Relaxed surfaces of GeCu4 (I4/m)

Miller indices refer to the conventional cell with roughly a = 5.8 Å, c = 3.6 Å. A slab's termination, or an adsorbate's site, needn't be the most stable one. Unless it was free, the lattice is the bulk crystal's, which may come from another functional.

A (121) slab (16 Cu and 4 Ge atoms), relaxed in r2SCAN:
20
Lattice="4.4546 0 0 -2.142 6.4783 0 0 0 20.5252" pbc="T T F"
Ge 3.685 1.203 6.983
Cu 1.512 2.519 7.113
Cu -0.723 3.807 7.118
Cu -0.706 6.411 7.14
Cu 1.528 5.126 7.169
Cu 2.956 0.013 9.212
Cu 0.718 1.241 9.214
Cu 2.98 2.533 9.224
Ge 0.793 3.841 9.189
Cu -1.396 5.138 9.214
Ge 4.433 0.007 11.336
Cu 2.246 1.315 11.301
Cu 0.053 2.608 11.311
Cu 2.269 3.835 11.314
Cu 0.025 5.188 11.311
Cu 1.494 0.042 13.407
Cu 3.714 1.329 13.412
Cu -0.665 3.915 13.385
Cu 1.556 5.201 13.357
Ge 1.541 2.645 13.542

A (121) slab with H added as an adsorbate (32 Cu, 8 Ge and 1 H atoms), relaxed in r2SCAN with the first 20 atoms held:
41
Lattice="2.3127 6.4783 0 -8.9093 0 0 0 0 20.5252" pbc="T T F"
Ge -5.225 1.203 5.733
Ge -0.77 1.203 5.733
Cu -7.397 2.519 5.863
Cu -2.943 2.519 5.863
Cu -5.178 3.807 5.868
Cu -0.723 3.807 5.868
Cu -2.927 5.126 5.919
Cu 1.528 5.126 5.919
Cu -5.161 6.411 5.89
Cu -0.706 6.411 5.89
Ge -3.662 3.841 7.939
Ge 0.793 3.841 7.939
Cu -5.953 0.013 7.962
Cu -1.498 0.013 7.962
Cu -8.191 1.241 7.964
Cu -3.737 1.241 7.964
Cu -5.93 2.533 7.974
Cu -1.475 2.533 7.974
Cu -5.851 5.138 7.964
Cu -1.396 5.138 7.964
Cu -2.185 1.311 10.047
Cu 0.043 2.619 10.036
Cu -6.638 3.837 10.036
Cu 0.034 5.191 10.05
Ge -8.887 0.003 10.098
Cu -6.661 1.31 10.059
Cu -4.406 2.566 10.085
Cu -2.207 3.843 10.084
Cu -4.425 5.17 10.051
Ge -2.161 6.474 10.057
Cu -2.939 0.045 12.123
Cu -5.15 3.867 12.113
Cu -0.674 3.923 12.125
Cu 1.556 5.212 12.097
Cu -7.42 0.026 12.213
Cu -5.208 1.318 12.232
Cu -0.729 1.334 12.151
Ge -7.408 2.695 12.246
Cu -2.9 5.172 12.151
Ge -2.915 2.637 12.293
H -3.582 6.427 13.046

A (121) slab with H added as an adsorbate (32 Cu, 8 Ge and 1 H atoms), relaxed in r2SCAN with the first 20 atoms held:
41
Lattice="2.3127 6.4783 0 -8.9093 0 0 0 0 20.5252" pbc="T T F"
Ge -5.225 1.203 5.733
Ge -0.77 1.203 5.733
Cu -7.397 2.519 5.863
Cu -2.943 2.519 5.863
Cu -5.178 3.807 5.868
Cu -0.723 3.807 5.868
Cu -2.927 5.126 5.919
Cu 1.528 5.126 5.919
Cu -5.161 6.411 5.89
Cu -0.706 6.411 5.89
Ge -3.662 3.841 7.939
Ge 0.793 3.841 7.939
Cu -5.953 0.013 7.962
Cu -1.498 0.013 7.962
Cu -8.191 1.241 7.964
Cu -3.737 1.241 7.964
Cu -5.93 2.533 7.974
Cu -1.475 2.533 7.974
Cu -5.851 5.138 7.964
Cu -1.396 5.138 7.964
Ge -0.017 0.005 10.008
Cu -4.398 2.597 10.048
Cu -2.187 3.838 10.044
Ge -4.467 0.002 10.058
Cu -6.676 1.303 10.078
Cu -2.185 1.307 10.076
Cu 0.049 2.581 10.086
Cu -6.636 3.847 10.074
Cu -4.444 5.204 10.079
Cu 0.042 5.182 10.075
Cu -3.002 0.035 12.14
Cu -5.088 3.883 12.129
Cu -0.668 3.909 12.128
Cu -2.908 5.202 12.087
Cu 1.568 5.22 12.145
Cu -7.433 0.046 12.219
Cu -5.218 1.315 12.153
Cu -0.751 1.323 12.241
Ge -2.906 2.65 12.273
Ge -7.358 2.697 12.264
H 2.265 6.466 13.076

A (121) slab with H added as an adsorbate (32 Cu, 8 Ge and 1 H atoms), relaxed in r2SCAN with the first 20 atoms held:
41
Lattice="2.3127 6.4783 0 -8.9093 0 0 0 0 20.5252" pbc="T T F"
Ge -5.225 1.203 5.733
Ge -0.77 1.203 5.733
Cu -7.397 2.519 5.863
Cu -2.943 2.519 5.863
Cu -5.178 3.807 5.868
Cu -0.723 3.807 5.868
Cu -2.927 5.126 5.919
Cu 1.528 5.126 5.919
Cu -5.161 6.411 5.89
Cu -0.706 6.411 5.89
Ge -3.662 3.841 7.939
Ge 0.793 3.841 7.939
Cu -5.953 0.013 7.962
Cu -1.498 0.013 7.962
Cu -8.191 1.241 7.964
Cu -3.737 1.241 7.964
Cu -5.93 2.533 7.974
Cu -1.475 2.533 7.974
Cu -5.851 5.138 7.964
Cu -1.396 5.138 7.964
Cu -2.197 1.301 10.035
Cu 0.051 2.616 10.045
Cu -4.41 5.182 10.014
Cu 0.04 5.182 10.037
Ge -4.476 0.001 10.102
Cu -6.663 1.297 10.06
Cu -4.393 2.623 10.066
Cu -6.615 3.828 10.076
Cu -2.187 3.846 10.085
Ge -6.585 6.467 10.092
Cu -2.956 0.023 12.143
Cu -0.725 1.311 12.135
Cu -5.157 1.385 12.148
Cu -0.669 3.908 12.135
Cu 1.531 5.19 12.098
Cu -7.4 0.067 12.207
Cu -5.103 3.937 12.188
Cu -2.896 5.201 12.166
Ge -7.367 2.646 12.277
Ge -2.872 2.599 12.263
H -4.391 5.262 13.05

A (121) slab with S added as an adsorbate (32 Cu, 8 Ge and 1 S atoms), relaxed in r2SCAN with the first 20 atoms held:
41
Lattice="2.3127 6.4783 0 -8.9093 0 0 0 0 20.5252" pbc="T T F"
Ge -5.225 1.203 5.733
Ge -0.77 1.203 5.733
Cu -7.397 2.519 5.863
Cu -2.943 2.519 5.863
Cu -5.178 3.807 5.868
Cu -0.723 3.807 5.868
Cu -2.927 5.126 5.919
Cu 1.528 5.126 5.919
Cu -5.161 6.411 5.89
Cu -0.706 6.411 5.89
Ge -3.662 3.841 7.939
Ge 0.793 3.841 7.939
Cu -5.953 0.013 7.962
Cu -1.498 0.013 7.962
Cu -8.191 1.241 7.964
Cu -3.737 1.241 7.964
Cu -5.93 2.533 7.974
Cu -1.475 2.533 7.974
Cu -5.851 5.138 7.964
Cu -1.396 5.138 7.964
Cu -6.646 1.277 10.038
Cu -4.41 2.607 10.018
Cu -2.175 3.849 10.028
Ge -0.02 0 10.061
Cu -2.199 1.313 10.094
Cu 0.041 2.564 10.115
Cu -6.657 3.822 10.081
Cu -4.429 5.176 10.051
Cu 0.055 5.182 10.055
Ge -2.098 6.476 10.102
Cu -7.424 0.024 12.133
Cu -5.204 1.339 12.144
Cu -5.113 3.895 12.123
Cu -0.706 3.919 12.114
Cu 1.612 5.069 12.147
Cu -2.946 5.239 12.094
Cu -3.051 0.009 12.244
Ge -2.964 2.742 12.205
Cu -0.723 1.432 12.321
Ge -7.352 2.582 12.273
S 0.878 6.358 13.753

A (121) slab with S added as an adsorbate (32 Cu, 8 Ge and 1 S atoms), relaxed in r2SCAN with the first 20 atoms held:
41
Lattice="2.3127 6.4783 0 -8.9093 0 0 0 0 20.5252" pbc="T T F"
Ge -5.225 1.203 5.733
Ge -0.77 1.203 5.733
Cu -7.397 2.519 5.863
Cu -2.943 2.519 5.863
Cu -5.178 3.807 5.868
Cu -0.723 3.807 5.868
Cu -2.927 5.126 5.919
Cu 1.528 5.126 5.919
Cu -5.161 6.411 5.89
Cu -0.706 6.411 5.89
Ge -3.662 3.841 7.939
Ge 0.793 3.841 7.939
Cu -5.953 0.013 7.962
Cu -1.498 0.013 7.962
Cu -8.191 1.241 7.964
Cu -3.737 1.241 7.964
Cu -5.93 2.533 7.974
Cu -1.475 2.533 7.974
Cu -5.851 5.138 7.964
Cu -1.396 5.138 7.964
Cu -4.424 2.61 10.038
Cu -2.204 3.835 10.027
Ge -4.446 0.007 10.068
Cu -6.676 1.262 10.092
Cu -2.201 1.309 10.081
Cu 0.034 2.568 10.094
Cu -6.65 3.839 10.055
Cu -4.448 5.201 10.079
Cu 0.029 5.176 10.056
Ge 2.288 6.475 10.063
Cu -5.113 3.896 12.132
Cu -0.724 3.904 12.104
Cu 1.492 5.114 12.135
Cu -2.901 5.214 12.08
Cu -2.994 0.028 12.166
Cu -5.197 1.322 12.162
Ge -7.361 2.634 12.207
Cu -7.41 0.02 12.292
Cu -0.808 1.392 12.298
Ge -2.961 2.677 12.266
S 2.156 6.36 13.804

A (121) slab with S added as an adsorbate (32 Cu, 8 Ge and 1 S atoms), relaxed in r2SCAN with the first 20 atoms held:
41
Lattice="2.3127 6.4783 0 -8.9093 0 0 0 0 20.5252" pbc="T T F"
Ge -5.225 1.203 5.733
Ge -0.77 1.203 5.733
Cu -7.397 2.519 5.863
Cu -2.943 2.519 5.863
Cu -5.178 3.807 5.868
Cu -0.723 3.807 5.868
Cu -2.927 5.126 5.919
Cu 1.528 5.126 5.919
Cu -5.161 6.411 5.89
Cu -0.706 6.411 5.89
Ge -3.662 3.841 7.939
Ge 0.793 3.841 7.939
Cu -5.953 0.013 7.962
Cu -1.498 0.013 7.962
Cu -8.191 1.241 7.964
Cu -3.737 1.241 7.964
Cu -5.93 2.533 7.974
Cu -1.475 2.533 7.974
Cu -5.851 5.138 7.964
Cu -1.396 5.138 7.964
Cu -6.66 1.292 10.005
Cu -4.416 2.621 10.018
Cu -4.409 5.176 10.045
Ge -4.437 0.002 10.076
Ge -0.019 0 10.085
Cu -2.215 1.311 10.053
Cu 0.047 2.626 10.089
Cu -6.652 3.85 10.101
Cu -2.154 3.855 10.067
Cu 0.042 5.191 10.093
Cu -7.389 0.021 12.124
Cu -5.217 1.353 12.109
Cu -5.118 3.91 12.135
Cu -2.915 5.236 12.108
Cu -3.023 0.186 12.215
Cu -0.721 1.351 12.16
Ge -7.351 2.569 12.245
Ge -2.951 2.708 12.224
Cu 1.632 5.214 12.203
Cu -0.684 3.881 12.255
S 0.065 5.363 13.772
